Relaxed structures from a DFT study of interstitial H near the interface of amorphous SiO2 on amorphous InGaZnO4 (model 2)

They can include metastable forms and reference structures, such as a clean host or a free molecule. Learned potentials proposed many of the starting structures, and made any amorphous part.

A periodic cell (Ga40HIn40O300Si70Zn40, charge +1), relaxed in HSE06:
491
Lattice="11 11 0 -11 11 0 0 0 26.7144" pbc="T T T"
In -2.674 16.634 0.025
In -0.033 20.001 0.044
In -2.665 5.687 0.053
In 0.017 9.033 0.087
O -7.481 9.089 0.139
O 3.559 9.061 0.123
Zn 8.96 12.156 0.126
O 6.929 12.393 0.095
Zn -2.005 12.129 0.219
O -4.088 12.372 0.171
O -3.755 3.872 0.528
O -3.79 14.867 0.537
Zn -0.296 14.493 0.616
Zn -0.337 3.506 0.669
O 6.735 6.839 0.714
O -4.272 6.876 0.744
O -4.195 9.444 0.938
O 6.78 9.395 0.899
O 9.642 10.511 0.856
Zn 5.856 11.06 0.853
O -1.232 10.551 0.996
Zn -5.173 11.085 1.013
Ga -8.492 10.529 1.11
Ga 2.567 10.536 1.109
Zn 2.708 7.572 1.229
Zn 2.686 18.585 1.231
O -1.19 7.855 1.374
O -1.202 18.868 1.373
Zn 2.288 2.604 1.733
O 4.003 6.26 1.723
O -1.515 13.383 1.742
Zn 2.342 13.592 1.719
O 3.998 17.289 1.719
O -1.51 2.329 1.765
O 1.496 9.181 1.812
O 4.258 11.027 1.798
O -6.857 11.076 1.849
O 1.431 20.201 1.821
O 0.977 15.083 2.02
O -1.938 16.319 2.036
O 0.921 4.057 2.094
O -1.946 5.325 2.058
In 8.485 9.233 2.244
O -9.54 11.902 2.194
O 1.662 11.87 2.157
Zn -0.531 0.638 2.279
Zn -0.238 6.513 2.333
In -2.465 9.244 2.265
Zn -0.255 17.5 2.283
Zn -0.42 11.764 2.422
In -3.056 3.438 2.607
In -5.238 6.68 2.602
In 5.772 6.673 2.58
In -3.098 14.423 2.6
O 1.542 6.841 2.949
O 1.517 17.832 2.916
O -7.537 14.349 2.996
O 3.515 14.362 2.977
In 2.887 16.286 3.205
In 2.917 5.303 3.258
O 7.496 7.655 3.437
O -4.426 13.051 3.408
O 6.635 13.068 3.432
O -3.513 7.674 3.457
Ga -6.49 10.301 3.535
Ga 4.617 10.296 3.479
O -2.096 10.835 3.538
O 9.026 10.849 3.48
Ga 1.668 8.608 3.636
O -4.207 16.096 3.638
Ga 1.61 19.564 3.637
O -4.201 5.099 3.652
O -7.498 8.784 3.738
O 3.569 8.804 3.742
Ga -2.482 6.017 3.791
O -4.691 10.244 3.768
O 6.429 10.23 3.776
In 0.109 14.642 3.84
Ga -2.464 16.991 3.781
In 0.193 3.619 3.964
Zn -6.228 13.431 4.047
Zn 4.817 13.432 4.015
Zn -9.146 11.709 4.128
O 0.168 12.66 4.209
Zn 1.937 11.841 4.262
O -1.78 4.003 4.375
O 4.498 6.322 4.427
O -0.891 6.675 4.405
Ga -3.653 11.693 4.422
O -1.831 15.06 4.368
O 4.465 17.29 4.425
O -0.881 17.686 4.39
O 3.905 11.65 4.511
O -7.235 11.658 4.549
Ga 7.378 11.722 4.459
O 0.936 10.036 4.598
O 0.869 20.983 4.604
O 0.53 1.855 4.92
Zn -4.128 8.726 5.107
Zn 6.932 8.687 5.114
Zn -0.913 11.141 5.128
O 1.572 15.678 5.078
O 1.639 4.731 5.162
Zn 9.968 10.807 5.225
Ga -5.2 16.198 5.322
Ga 5.765 16.17 5.324
Ga -7.272 7.742 5.468
O 1.809 7.822 5.538
Ga 3.747 7.774 5.465
O 1.795 18.796 5.548
O -2.391 12.365 5.642
O -6.389 14.746 5.579
O 4.592 14.686 5.596
O 8.694 12.306 5.664
O -5.975 9.048 5.971
O 5.091 9.05 5.974
O 8.478 9.495 6.009
In 0.264 6.399 6.136
O -4.346 6.74 6.127
O 6.678 6.759 6.149
O -2.71 9.599 6.104
Ga 2.791 14.652 6.13
In 0.259 17.358 6.118
Ga 2.883 3.778 6.245
O 2.358 12.848 6.247
O -4.855 12.005 6.271
O 6.22 11.985 6.263
In -1.964 3.265 6.393
O -3.923 4.243 6.39
Ga 1.113 9.526 6.445
In -1.967 14.262 6.385
O -3.919 15.254 6.411
In 4.352 11.084 6.523
Ga 1.138 20.482 6.482
In -6.722 11.142 6.572
O -8.327 12.955 6.7
Ga 0.837 1.636 6.889
O -10.937 10.978 6.921
O 0.013 11.014 6.895
O 3.963 6.749 7.041
O -1.436 5.339 7.088
O -1.425 16.333 7.09
O 3.958 17.722 7.05
O 2.723 9.908 7.249
Ga -3.241 5.816 7.313
O -8.284 9.892 7.317
Zn -3.15 11.41 7.282
Zn 7.886 11.472 7.349
Zn -4.807 13.729 7.299
Zn 6.149 13.742 7.263
Ga -3.232 16.811 7.334
O -0.131 3.071 7.434
O -0.126 8.373 7.42
Ga 0.9 12.529 7.39
O -0.116 14.05 7.362
Zn -5.418 7.755 7.476
Zn 5.579 7.768 7.507
O -0.104 19.345 7.454
Ga -1.946 8.866 7.564
Ga -1.929 19.841 7.59
O 2.817 15.147 7.884
O 2.83 4.244 8.005
O -2.931 13.302 8.131
O 8.055 13.337 8.136
O 1.044 6.165 8.186
O 1.06 17.121 8.183
O -2.774 7.42 8.33
Ga 2.971 6.075 8.414
Ga 2.959 16.976 8.372
O -2.771 18.41 8.355
O 4.419 11.644 8.588
Zn -0.042 15.54 8.609
Zn -0.027 4.574 8.654
O 8.379 10.153 8.729
O -6.586 11.589 8.658
Zn -7.711 13.442 8.742
O -2.61 10.147 8.778
Zn 3.331 13.544 8.875
O -5.593 14.094 9.021
O 5.4 14.104 8.997
O -3.831 5.295 9.053
O -5.526 8.704 9.067
O 5.43 8.79 9.054
H -9.649 11.381 9.075
O -9.562 12.349 9.062
O 1.652 12.492 9.07
O -3.783 16.265 9.072
Ga 0.635 7.856 9.223
In -7.37 9.649 9.209
In 3.542 9.735 9.168
Ga 0.666 18.867 9.226
O 2.556 7.771 9.557
O 2.557 18.761 9.571
Ga -2.438 2.754 9.831
O 4.247 5.872 9.806
Ga -2.321 6.227 9.819
Ga -2.391 13.733 9.814
O 4.133 16.766 9.832
Ga -2.274 17.218 9.831
Ga -5.334 15.69 9.909
Ga 5.64 15.687 9.914
O 0.504 9.607 10.025
Zn -1.163 10.61 10.027
Zn 9.778 10.579 10.031
O 0.536 20.701 9.964
O -1.54 4.429 10.147
O -1.485 15.426 10.13
O -0.709 7.126 10.233
O -1.035 12.542 10.176
O -0.688 18.184 10.246
O -1.147 1.521 10.287
In -3.925 9.024 10.278
In 6.96 8.943 10.386
In -5.734 12.401 10.426
In 5.285 12.378 10.403
Ga 0.698 13.001 10.53
Ga 0.579 2.005 10.583
O -7.428 13.587 10.743
O 0.996 3.789 10.835
O 3.704 13.649 10.849
O 1.051 14.795 10.902
O -7.542 10.524 11.079
O 3.47 10.561 11.059
O -3.635 13.188 11.104
O 7.303 13.197 11.101
Ga 3.712 7.093 11.163
O -3.16 7.18 11.174
O -3.136 18.123 11.199
Ga 3.655 18.062 11.176
O -4.905 10.673 11.265
O 6.08 10.677 11.314
O 8.679 9.739 11.51
O -2.271 9.771 11.523
Ga 2.714 3.883 11.628
In 1.558 10.109 11.74
Ga 2.746 14.89 11.698
O -5.091 15.749 11.748
O 5.92 15.78 11.739
In -9.459 10.087 11.755
Zn -0.46 4.683 11.925
O -5.77 7.864 11.919
O 5.317 7.905 11.886
Zn -0.421 15.659 11.934
O 0.906 1.089 12.119
O 0.918 12.097 12.104
O 2.983 5.653 12.203
In -1.369 7.966 12.249
O 2.712 8.253 12.297
O 2.977 16.657 12.277
In -1.376 18.96 12.276
O 2.633 19.235 12.299
In -3.392 11.421 12.429
In 7.621 11.444 12.431
Zn -4.075 14.399 12.681
Zn 6.886 14.419 12.698
O -0.243 6.324 12.822
In -4.344 6.451 12.767
In -6.661 9.622 12.787
In 4.368 9.666 12.773
O -0.263 17.308 12.836
In -4.32 17.407 12.79
Zn 1.444 7.048 13.173
Zn 1.433 17.997 13.203
O 0.296 9.062 13.274
O 0.252 20.088 13.287
O 2.602 3.4 13.401
O -4.837 12.837 13.47
O 6.194 12.841 13.508
O 2.626 14.391 13.464
O -0.663 3.456 13.611
O -2.922 4.729 13.554
O -0.659 14.452 13.627
O -2.923 15.723 13.563
O -2.859 7.583 13.825
O -8.587 10.465 13.805
O 2.422 10.482 13.796
O -2.857 18.58 13.846
In 0.952 2.106 13.896
O -2.063 11.687 13.866
O 8.96 11.653 13.868
In 0.961 13.1 13.893
In 3.45 5.064 14.241
O -5.427 10.478 14.163
O 5.579 10.483 14.189
In 3.47 16.06 14.295
O -5.719 6.192 14.426
O 5.255 6.215 14.402
Si 1.116 9.847 14.472
Si 1.104 20.84 14.484
Si -1.83 4.082 14.587
Si -1.825 15.08 14.597
Si -5.401 11.986 14.74
Si 5.612 11.989 14.768
O -10.848 11.052 15.024
O 0.144 11.053 14.986
O 2.165 6.487 15.058
O 2.162 17.47 15.089
Si 9.512 10.945 15.172
Si -1.495 10.957 15.15
O -6.849 12.538 15.223
O 4.162 12.537 15.244
O -2.025 9.46 15.346
O -2.684 2.997 15.438
Si -2.848 8.088 15.361
O 8.983 9.449 15.387
O -2.69 14.005 15.45
Si -2.857 19.085 15.382
O -6.987 8.21 15.599
O 4.005 8.227 15.602
O 1.647 2.477 15.724
Si -5.71 7.218 15.714
Si 5.277 7.232 15.7
O 1.411 8.889 15.728
O 1.641 13.44 15.74
O 1.41 19.871 15.73
O -1.143 4.992 15.762
O -4.414 8.137 15.801
O 6.572 8.15 15.794
O -1.144 15.998 15.767
Si 2.503 7.751 16.035
O -4.411 12.131 16.024
Si 2.51 18.744 16.045
O 3.873 3.986 16.143
O 6.595 12.136 16.058
Si -7.832 13.414 16.135
Si 3.163 13.399 16.15
O 3.866 14.975 16.177
O -2.16 7.198 16.496
O -1.83 11.752 16.504
O 9.172 11.756 16.515
Si -3.028 12.827 16.493
Si 7.982 12.838 16.505
O -2.206 18.175 16.524
O 5.077 6.22 16.945
O -5.921 6.212 16.963
Si -1.607 5.814 17.083
Si -1.609 16.803 17.098
Si 4.654 4.738 17.413
Si 4.649 15.734 17.44
O 2.527 7.499 17.611
O 2.546 18.504 17.623
O 3.174 12.937 17.682
O -7.822 12.95 17.666
O -5.066 14.892 17.812
O 5.922 14.884 17.849
O -2.757 5.043 17.913
O -2.724 16.004 17.949
O -3.06 13.371 18.009
O 7.966 13.407 18.012
O -0.453 6.166 18.159
O -0.444 17.177 18.154
O 0.772 0.779 18.408
O 0.761 11.776 18.423
Si -3.604 3.818 18.519
Si -3.611 14.789 18.517
O 3.659 4.811 18.652
O 3.648 15.821 18.673
Si -8.959 12.763 18.79
Si 2.032 12.757 18.802
Si 2.574 7.904 19.176
Si 2.579 18.91 19.186
O -1.109 20.777 19.248
O 1.42 3.172 19.272
O -1.121 9.771 19.263
O 1.42 14.173 19.277
O -8.004 9.447 19.43
O 2.985 9.441 19.432
Si -0.131 11.042 19.573
Si 10.878 11.049 19.56
Si -0.144 6.537 19.712
Si -0.139 17.545 19.708
O 1.138 7.507 19.771
O 1.135 18.525 19.769
O 3.66 7.038 19.978
O -8.08 12.065 19.96
O 2.907 12.059 19.975
O 3.649 18.043 20.006
O -3.651 3.861 20.125
Si 3.803 5.45 20.141
O -3.689 14.806 20.121
Si 3.8 16.456 20.163
O -1.049 1.134 20.347
O -1.297 7.423 20.441
O -1.06 12.126 20.36
O -1.299 18.43 20.429
O 0.125 5.133 20.495
Si -8.42 10.588 20.509
Si 2.571 10.579 20.517
O 0.134 16.144 20.492
Si -1.694 8.986 20.606
O -10.016 10.505 20.624
O 0.975 10.493 20.633
Si -1.69 19.993 20.589
Si 1.268 3.991 20.658
Si 1.268 14.992 20.663
O -5.748 16.242 20.745
O 5.257 16.258 20.75
O 7.721 9.061 20.948
O 2.653 4.754 21.022
O -3.282 9.044 20.974
O 2.655 15.747 21.042
Si -4.522 15.424 21.364
Si 6.491 15.448 21.367
O 1.007 2.878 21.8
O -1.163 9.974 21.837
O 9.842 9.979 21.822
Si -1.589 11.583 21.799
Si 9.42 11.589 21.785
O 0.991 13.877 21.799
O -3.207 11.529 21.91
O 7.802 11.541 21.897
O -7.776 10.437 21.952
O 3.219 10.432 21.96
O -3.638 5.463 22.235
Si -3.727 10.003 22.235
Si 7.276 10.015 22.212
O 5.863 14.249 22.242
O -3.622 16.44 22.199
O -5.316 9.866 22.334
O 5.687 9.889 22.303
O -5.148 14.254 22.277
O -0.938 1.514 22.936
O -0.947 12.513 22.946
Si -6.583 10.59 23.003
Si 4.424 10.598 22.996
Si 0.473 2.273 23.186
Si 0.469 13.267 23.188
O -2.207 18.382 23.341
O -1.391 4.972 23.43
O -2.179 7.387 23.388
O -6.149 12.096 23.355
O 4.856 12.106 23.356
O -1.368 15.984 23.398
Si -2.746 5.868 23.514
Si -2.74 16.854 23.48
Si -5.717 13.614 23.621
Si 5.292 13.629 23.596
O -3.125 9.719 23.723
O 7.873 9.72 23.701
O -9.613 12.231 24.049
O 1.39 12.222 24.034
O 0.472 3.482 24.241
O -7.069 14.34 24.201
O 3.944 14.365 24.172
O 0.475 14.479 24.239
O 0.922 6.004 24.313
O 0.94 17.007 24.299
Si -2.113 8.646 24.403
O -7.092 9.906 24.363
O 3.943 9.901 24.359
Si -2.12 19.631 24.364
Si -0.233 4.887 24.523
Si -0.22 15.893 24.501
O 6.441 13.811 24.736
O 3.204 7.355 24.791
O -4.575 13.765 24.772
O 3.219 18.361 24.817
O -0.671 20.102 24.816
O -3.486 5.621 24.897
O -0.678 9.138 24.872
O -3.478 16.592 24.861
Si 2.056 6.382 25.399
O 5.591 8.261 25.44
Si 4.019 8.645 25.355
Si -6.993 8.668 25.377
Si 2.063 17.382 25.398
O -5.417 8.32 25.491
Si 1.181 1.302 25.667
Si 3.449 3.527 25.726
Si 1.212 12.275 25.658
Si 3.459 14.531 25.7
O -2.828 8.165 25.809
O -2.821 19.143 25.774
O 2.772 4.975 25.919
O 2.774 15.975 25.912
O -0.786 15.9 26.041
O -0.791 4.894 26.067
O -0.245 1.849 26.19
O -0.211 12.821 26.196
O 2.372 13.388 26.249
O 2.339 2.4 26.291
O 1.562 10.826 26.272
O -9.489 10.855 26.298
Si -4.678 13.829 26.389
Si 6.342 13.87 26.355
Si 6.756 8.182 26.522
O 1.327 7.15 26.615
Si -4.246 8.229 26.564
O 1.317 18.152 26.607
O -6.271 14.149 26.684
O 4.75 14.177 26.655

A periodic cell (Ga40HIn40O300Si70Zn40, charge -1), relaxed in HSE06:
491
Lattice="11 11 0 -11 11 0 0 0 26.7144" pbc="T T T"
In -2.662 16.701 0.046
In -2.669 5.686 0.057
In -0.008 9.043 0.09
O -7.473 9.081 0.128
O 3.519 9.08 0.128
O -4.051 12.404 0.13
O 6.939 12.399 0.132
In -0.001 20.058 0.074
Zn 9 12.147 0.222
Zn -1.993 12.15 0.213
O -3.787 3.894 0.528
O -3.779 14.898 0.514
Zn -0.312 3.512 0.64
Zn -0.301 14.514 0.602
O -4.284 6.875 0.732
O 6.714 6.879 0.73
O -4.179 9.446 0.907
O 6.821 9.448 0.917
O -1.257 10.559 0.987
O 9.749 10.56 0.996
Zn -5.119 11.107 0.962
Zn 5.877 11.107 0.978
Ga 2.537 10.545 1.12
Ga -8.461 10.551 1.121
Zn 2.67 7.592 1.241
Zn 2.681 18.591 1.234
O -1.229 18.859 1.312
O -1.223 7.868 1.36
O 3.977 6.292 1.715
O -1.504 13.403 1.747
Zn 2.34 13.578 1.727
O 3.985 17.277 1.687
O -1.528 2.393 1.752
Zn 2.313 2.59 1.76
O 1.456 9.193 1.82
O -6.773 11.047 1.803
O 4.224 11.028 1.821
O 1.458 20.193 1.81
O 0.955 4.083 2.046
O 0.982 15.075 1.998
O -1.948 16.331 2.029
O -1.961 5.333 2.06
O -9.37 11.871 2.171
O 1.63 11.873 2.163
Zn -0.288 6.54 2.348
In -2.496 9.247 2.28
In 8.522 9.233 2.274
Zn -0.263 17.549 2.29
Zn -0.45 11.747 2.44
Zn -0.452 0.759 2.452
In -3.114 3.434 2.605
In -5.261 6.667 2.595
In 5.74 6.684 2.599
In -3.113 14.434 2.583
O 1.499 6.852 2.94
O 3.551 14.371 2.916
O 1.515 17.848 2.921
O -7.48 14.383 2.954
In 2.867 5.297 3.216
In 2.873 16.277 3.182
O -3.528 7.653 3.446
O 7.474 7.657 3.446
O -4.408 13.038 3.388
O 6.594 13.022 3.394
Ga -6.441 10.301 3.487
Ga 4.544 10.29 3.51
O -2.083 10.835 3.539
O 8.915 10.813 3.549
O -4.243 16.092 3.629
Ga 1.636 19.617 3.64
O -4.248 5.083 3.65
Ga 1.621 8.604 3.652
O -7.463 8.796 3.717
O 3.513 8.79 3.748
Ga -2.516 5.989 3.813
O -4.641 10.22 3.757
O 6.34 10.205 3.794
In 0.065 14.61 3.784
Ga -2.501 16.988 3.773
In 0.081 3.641 3.868
Zn -6.212 13.424 4.024
Zn 4.793 13.428 4.021
O 0.132 1.659 4.221
O 0.132 12.648 4.219
Zn -9.101 11.843 4.317
Zn 1.891 11.845 4.308
O -1.852 15.074 4.345
O -0.918 17.744 4.314
O -1.863 4.065 4.385
O 4.448 6.301 4.424
O -0.928 6.698 4.406
Ga -3.657 11.695 4.442
Ga 7.351 11.675 4.438
O 4.448 17.299 4.395
O -7.136 11.648 4.529
O 3.843 11.654 4.535
O 0.895 10.024 4.627
O 0.892 21.028 4.625
O 1.55 15.636 5.017
O 1.543 4.693 5.079
Zn -4.096 8.697 5.11
Zn 6.898 8.697 5.137
Zn -0.939 11.108 5.155
Zn 10.079 11.103 5.163
Ga -5.258 16.169 5.326
Ga 5.711 16.181 5.344
Ga 3.707 7.748 5.474
Ga -7.275 7.757 5.45
O 1.77 7.801 5.548
O 1.793 18.818 5.49
O -2.38 12.377 5.648
O -6.447 14.702 5.563
O 4.533 14.697 5.561
O 8.611 12.345 5.654
In 0.286 17.34 5.944
O -5.927 9.023 5.955
O 5.026 9.036 5.986
Ga 2.773 3.674 6.134
In 0.235 6.368 6.116
O -4.346 6.743 6.127
O 6.634 6.759 6.122
O -2.674 9.582 6.104
O 8.319 9.57 6.149
Ga 2.754 14.652 6.145
O -4.818 11.973 6.249
O -8.692 12.881 6.22
O 6.163 11.972 6.274
O 2.278 12.86 6.269
In -2.024 3.255 6.394
O -3.987 4.23 6.419
In -2.001 14.28 6.393
O -3.963 15.245 6.398
Ga 1.065 9.512 6.477
In -6.65 11.043 6.54
In 4.315 11.064 6.54
Ga 1.089 20.5 6.49
O -10.978 11.019 6.928
O -0.025 11.011 6.929
O -1.472 16.348 6.942
O 3.945 6.722 7.043
O 4.022 17.68 6.985
O -1.48 5.344 7.101
O -8.254 9.833 7.187
O -0.164 3.069 7.338
Ga -3.289 5.807 7.329
O 2.676 9.894 7.263
Zn -3.128 11.411 7.307
Zn 7.86 11.374 7.31
Zn -4.822 13.705 7.293
Zn 6.161 13.685 7.303
Ga -3.246 16.851 7.303
Ga 0.874 1.564 7.381
O -0.156 8.342 7.449
Ga 0.835 12.544 7.431
O -0.175 14.078 7.443
Zn -5.453 7.793 7.512
Zn 5.555 7.754 7.51
O -0.133 19.399 7.541
Ga -1.98 8.836 7.594
Ga -1.97 19.832 7.647
O 1.18 17.134 7.818
O 2.827 4.17 7.882
O 2.854 15.127 7.905
O -2.957 13.275 8.148
O 8.051 13.26 8.147
O 1.03 6.099 8.158
Ga 2.997 16.995 8.322
Ga 2.947 5.994 8.375
O -2.846 7.416 8.377
O -2.796 18.387 8.394
Zn -0.035 15.705 8.465
Zn -0.112 4.543 8.601
O -6.624 11.591 8.603
O 4.355 11.639 8.595
O -2.671 10.107 8.799
O 8.316 10.11 8.84
Zn 3.273 13.512 8.897
Zn -7.625 13.572 8.879
O -9.35 12.619 9.04
O -5.611 14.033 9
O 5.418 14.06 9.034
O -3.897 16.267 8.998
O -3.812 5.236 9.064
O -5.697 8.73 9.112
O 5.376 8.755 9.068
O 1.585 12.474 9.107
Ga 0.626 7.794 9.227
In -7.591 9.747 9.213
In 3.496 9.708 9.173
Ga 0.536 18.582 9.212
O 2.537 7.722 9.544
O 2.442 18.583 9.547
H -9.383 10.182 9.714
O -0.549 17.148 9.717
Ga -2.386 2.622 9.839
O 4.16 5.762 9.815
Ga -2.323 6.148 9.83
O 4.212 16.785 9.778
Ga -2.525 13.583 9.895
Ga -5.384 15.607 9.912
Ga 5.652 15.65 9.93
Ga -2.393 16.965 9.894
O -1.519 4.331 10.148
O 0.459 9.526 10.062
Zn -1.215 10.521 10.06
O -1.022 1.409 10.15
O -0.707 7.021 10.219
Zn 9.702 10.487 10.178
O -1.112 12.443 10.21
In -4.003 8.912 10.287
In 6.954 8.928 10.352
In 5.258 12.379 10.398
Ga 0.689 1.957 10.533
In -5.841 12.203 10.505
O -0.142 19.87 10.538
Ga 0.6 12.977 10.553
O -2.011 15.206 10.622
O -7.263 13.701 10.859
O 3.677 13.669 10.855
O 1.022 3.744 10.968
O 3.392 10.56 11.041
O 0.962 14.748 10.954
Ga 3.723 7.056 11.146
O -3.802 12.974 11.119
O 7.361 13.116 11.135
Ga 3.672 18.046 11.111
O -3.153 7.103 11.187
O -7.408 10.679 11.17
O -3.002 18.14 11.18
O 5.967 10.663 11.309
O -4.884 10.497 11.362
O -2.273 9.68 11.554
O 8.501 9.774 11.647
In -9.443 10.03 11.632
Ga 2.728 3.887 11.71
Ga 2.666 14.879 11.697
O -5.036 15.76 11.724
In 1.517 10.087 11.756
O 5.944 15.734 11.752
O -5.75 7.802 11.931
O 5.354 7.864 11.85
Zn -0.555 15.663 11.892
Zn -0.442 4.636 11.952
O 0.907 1.016 12.088
O 0.871 12.071 12.132
In -1.362 7.908 12.248
O 2.967 16.659 12.234
O 2.691 19.28 12.211
O 3.004 5.66 12.261
O 2.74 8.237 12.277
In -1.334 19.087 12.275
In -3.416 11.31 12.506
In 7.46 11.381 12.552
Zn -4.059 14.351 12.612
O -0.242 17.38 12.639
In 4.372 9.662 12.708
Zn 6.965 14.39 12.668
O -0.217 6.295 12.83
In -4.343 6.407 12.782
In -6.597 9.625 12.781
In -4.237 17.392 12.77
Zn 1.428 18.069 13.12
Zn 1.477 7.027 13.172
O 0.325 9.016 13.314
O 0.337 20.046 13.351
O 2.648 3.39 13.48
O 2.595 14.407 13.479
O -0.628 3.4 13.649
O -2.872 4.692 13.564
O -4.781 12.837 13.559
O 6.151 12.903 13.551
O -2.988 15.688 13.643
O -0.686 14.465 13.667
O -2.851 7.538 13.844
O -8.542 10.49 13.791
O 2.447 10.453 13.8
In 1.009 2.049 13.871
O 8.901 11.648 13.906
O -2.052 11.65 13.904
In 0.918 13.122 13.888
O -2.802 18.559 13.861
O 5.613 10.518 14.129
O -5.363 10.459 14.204
In 3.508 5.071 14.271
In 3.441 16.095 14.258
O -5.722 6.173 14.446
O 5.3 6.235 14.391
Si 1.147 9.827 14.492
Si -9.835 9.875 14.487
Si -1.795 4.035 14.607
Si -1.854 15.061 14.636
Si -5.356 11.965 14.795
Si 5.593 12.005 14.782
O 0.162 11.021 15.012
O -10.839 11.075 14.986
O 2.153 17.541 15.04
O 2.204 6.487 15.078
Si -1.473 10.92 15.182
Si 9.525 10.942 15.172
O -6.812 12.497 15.277
O 4.135 12.506 15.271
Si -2.831 8.05 15.374
O -2.006 9.421 15.372
O 9.041 9.429 15.396
Si -2.82 19.078 15.388
O -2.675 2.98 15.472
O -2.656 13.973 15.528
O -6.957 8.209 15.626
O 4.047 8.224 15.636
O 1.669 2.417 15.73
Si -5.697 7.199 15.731
Si 5.323 7.231 15.697
O 1.614 13.429 15.741
O -1.113 4.953 15.783
O -4.392 8.102 15.828
O 6.606 8.169 15.79
O 1.456 8.892 15.766
O -1.157 16.009 15.78
O 1.477 19.965 15.784
Si 2.522 18.777 16.039
Si 2.543 7.747 16.052
O -4.387 12.091 16.103
O 6.586 12.117 16.07
Si -7.812 13.394 16.143
Si 3.137 13.407 16.141
O 3.904 3.968 16.158
O 3.848 14.979 16.16
O -2.145 7.158 16.51
O -1.806 11.705 16.547
O 9.177 11.725 16.535
Si 7.984 12.805 16.515
Si -3 12.786 16.55
O -2.208 18.181 16.566
O 5.139 6.196 16.934
O -5.915 6.197 16.983
Si -1.59 5.775 17.094
Si -1.611 16.801 17.115
Si 4.688 4.727 17.42
Si 4.646 15.713 17.428
O 2.565 7.481 17.63
O 2.539 18.479 17.614
O -7.808 12.965 17.689
O 3.159 12.961 17.681
O 5.922 14.859 17.828
O -2.743 5.004 17.923
O -5.053 14.867 17.857
O 7.953 13.366 18.029
O -2.716 15.991 17.968
O -3.033 13.345 18.065
O -0.445 6.137 18.177
O -0.441 17.169 18.17
O 0.773 0.783 18.41
O 0.755 11.778 18.417
Si -3.611 3.787 18.514
Si -3.589 14.771 18.545
O 3.677 4.837 18.647
O 3.656 15.792 18.674
Si -8.957 12.765 18.793
Si 2.019 12.768 18.796
Si 2.584 7.905 19.186
Si 2.581 18.898 19.172
O -1.118 20.78 19.25
O 1.423 3.174 19.279
O -1.122 9.766 19.26
O 1.399 14.178 19.276
O -8.001 9.435 19.421
O 2.995 9.445 19.431
Si -0.134 11.039 19.566
Si 10.878 11.048 19.556
Si -0.132 6.534 19.72
Si -0.136 17.546 19.719
O 1.137 7.523 19.764
O 1.143 18.52 19.775
O 3.652 7.043 20.016
O -8.087 12.056 19.966
O 2.897 12.067 19.967
O 3.655 18.029 19.988
O -3.669 3.839 20.12
Si 3.821 5.455 20.143
O -3.651 14.815 20.151
Si 3.802 16.442 20.155
O -1.044 1.136 20.346
O -1.291 7.421 20.444
O -1.059 12.123 20.355
O -1.293 18.437 20.439
O 0.157 5.144 20.519
Si -8.422 10.575 20.502
Si 2.571 10.586 20.509
O 0.131 16.148 20.511
Si -1.691 8.982 20.606
O -10.018 10.487 20.612
O 0.976 10.488 20.622
Si -1.69 19.998 20.595
Si 1.288 3.988 20.669
Si 1.261 14.992 20.666
O -5.721 16.26 20.726
O 5.254 16.249 20.757
O 2.686 4.734 21.025
O -3.28 9.042 20.968
O 7.721 9.062 20.954
O 2.653 15.743 21.037
Si -4.507 15.442 21.372
Si 6.49 15.437 21.367
O 1.016 2.874 21.805
O -1.161 9.974 21.833
O 9.842 9.987 21.824
Si -1.59 11.583 21.794
Si 9.418 11.596 21.783
O 0.99 13.871 21.794
O -7.779 10.423 21.946
O 3.22 10.444 21.95
O -3.208 11.528 21.898
O 7.799 11.545 21.885
O -3.628 5.454 22.221
Si -3.729 10.002 22.227
Si 7.272 10.021 22.214
O -3.631 16.466 22.222
O -5.318 9.873 22.317
O 5.682 9.888 22.303
O 5.869 14.243 22.252
O -5.156 14.266 22.259
O -0.945 1.528 22.93
O -0.955 12.518 22.939
Si -6.585 10.594 22.995
Si 4.418 10.598 22.997
Si 0.472 2.274 23.192
Si 0.461 13.272 23.187
O -6.153 12.105 23.334
O -1.373 4.988 23.406
O -2.188 7.391 23.366
O 4.857 12.103 23.355
O -1.367 16.005 23.39
O -2.191 18.406 23.36
Si -2.738 5.866 23.502
Si -2.735 16.88 23.496
Si -5.72 13.624 23.606
Si 5.296 13.623 23.606
O -3.129 9.721 23.714
O 7.869 9.738 23.702
O -9.619 12.225 24.041
O 1.38 12.225 24.029
O 0.471 3.488 24.237
O -7.068 14.354 24.182
O 3.946 14.362 24.169
O 0.467 14.491 24.226
O 0.938 6.008 24.301
O 3.915 9.901 24.348
O 0.947 17.013 24.286
Si -2.117 8.642 24.392
O -7.082 9.91 24.356
Si -2.124 19.659 24.385
Si -0.226 4.899 24.513
Si -0.22 15.909 24.496
O -4.568 13.784 24.742
O 6.444 13.79 24.746
O 3.218 7.358 24.803
O 3.224 18.363 24.797
O -3.472 5.608 24.884
O -0.684 9.137 24.861
O -3.465 16.615 24.878
O -0.691 20.155 24.852
Si 2.062 6.387 25.401
Si -6.988 8.667 25.37
Si 4.005 8.665 25.371
Si 2.067 17.39 25.391
O -5.41 8.318 25.467
O 5.583 8.322 25.472
Si 1.197 1.289 25.667
Si 3.452 3.528 25.714
Si 1.201 12.283 25.655
Si 3.456 14.53 25.698
O -2.831 8.145 25.788
O 8.157 8.163 25.777
O 2.774 4.977 25.911
O 2.775 15.976 25.896
O -0.793 4.909 26.049
O -0.788 15.919 26.031
O -0.225 1.844 26.192
O -0.223 12.839 26.174
O 2.363 13.389 26.236
O 2.358 2.392 26.256
O -9.465 10.836 26.276
O 1.538 10.835 26.272
Si -4.659 13.861 26.362
Si 6.34 13.859 26.366
O 1.316 7.159 26.602
Si -4.246 8.222 26.55
Si 6.75 8.23 26.552
O 4.743 14.16 26.648
O 1.321 18.162 26.592
O -6.254 14.162 26.657
